Relaxed surfaces of BGaP2 (I-42d)

Miller indices refer to the conventional cell with roughly a = 5.0 Å, c = 9.9 Å. A slab's termination, or an adsorbate's site, needn't be the most stable one. Unless it was free, the lattice is the bulk crystal's, which may come from another functional.

A (102) slab (12 B, 12 Ga and 24 P atoms), relaxed in r2SCAN:
48
Lattice="5.0399 0 0 0 14.0151 0 0 0 23.082" pbc="T T F"
P 1.334 3.897 6.799
P 0.88 0.043 7.028
P 1.571 7.074 7.017
P 1.17 10.246 7.267
Ga 2.245 1.861 7.423
Ga 2.269 12.257 7.471
B 2.272 5.383 7.595
B 2.31 8.738 7.698
Ga 0.106 3.506 8.822
Ga 0.066 7.005 8.822
P 3.859 8.952 8.756
B 0.017 10.527 8.911
P 4.106 12.266 8.876
B 0.087 13.994 8.902
P 3.595 5.257 8.976
P 3.88 1.546 9.07
P 1.323 0.14 10.483
P 1.601 3.447 10.648
B 2.593 1.7 10.65
B 2.595 5.19 10.728
Ga 2.555 8.687 10.704
P 1.026 10.454 10.66
Ga 2.578 12.195 10.664
P 1.32 6.731 10.805
P 3.84 5.35 12.277
P 3.546 1.628 12.422
Ga 0.035 3.395 12.378
B 0.075 6.892 12.354
P 4.121 8.635 12.434
B 0.073 10.381 12.432
Ga 0.058 13.902 12.418
P 3.843 11.942 12.599
P 1.36 10.536 14.012
P 1.075 6.824 14.106
B 2.537 1.555 14.171
B 2.607 12.103 14.18
P 1.586 13.83 14.206
P 1.339 3.13 14.326
Ga 2.586 5.077 14.26
Ga 2.626 8.576 14.26
B 4.83 3.343 15.384
B 4.792 6.699 15.487
Ga 4.789 13.84 15.611
Ga 4.765 10.221 15.659
P 3.69 1.836 15.815
P 4.091 5.007 16.065
P 3.4 12.039 16.054
P 3.853 8.185 16.283

A (116) slab (14 B, 14 Ga and 28 P atoms), relaxed in r2SCAN with the first 24 atoms held:
56
Lattice="7.1275 0 0 0 11.7477 0 0 0 23.253" pbc="T T F"
B 0 5.261 9.924
Ga 3.564 5.261 9.924
B 1.782 11.135 9.924
Ga 5.346 11.135 9.924
P 5.148 1.693 10.211
P 3.761 7.567 10.211
P 1.979 1.334 10.375
P 6.93 7.208 10.375
Ga 0 2.018 11.401
B 3.564 2.018 11.401
Ga 1.782 7.892 11.401
B 5.346 7.892 11.401
P 0.197 4.324 11.688
P 1.585 10.197 11.688
P 3.366 3.964 11.852
P 5.543 9.838 11.852
B 1.782 4.648 12.878
Ga 5.346 4.648 12.878
B 0 10.522 12.878
Ga 3.564 10.522 12.878
P 3.761 1.08 13.165
P 5.148 6.954 13.165
P 6.93 0.721 13.329
P 1.979 6.595 13.329
P 3.841 2.436 7.075
P 5.069 8.31 7.075
Ga 4.424 0.218 7.326
Ga 4.485 6.092 7.326
P 6.928 1.989 7.392
P 1.982 7.863 7.392
B 6.522 0.209 7.658
B 2.387 6.083 7.658
Ga 1.875 2.501 8.304
Ga 7.034 8.375 8.304
B 5.326 2.67 8.422
B 3.583 8.543 8.422
P 1.566 4.825 8.776
P 0.216 10.699 8.776
P 5.544 4.591 8.856
P 3.365 10.465 8.856
B 5.284 1.307 14.359
Ga 1.77 1.385 14.404
B 3.625 7.18 14.359
Ga 0.012 7.259 14.404
P 1.448 3.729 14.677
P 0.334 9.603 14.677
P 5.38 3.231 14.85
P 3.53 9.105 14.85
B 6.831 4.315 15.356
B 2.079 10.189 15.356
Ga 3.485 4.375 15.581
Ga 5.425 10.249 15.581
P 2.456 0.075 16.235
P 4.688 0.523 16.225
P 6.454 5.949 16.235
P 4.222 6.397 16.225
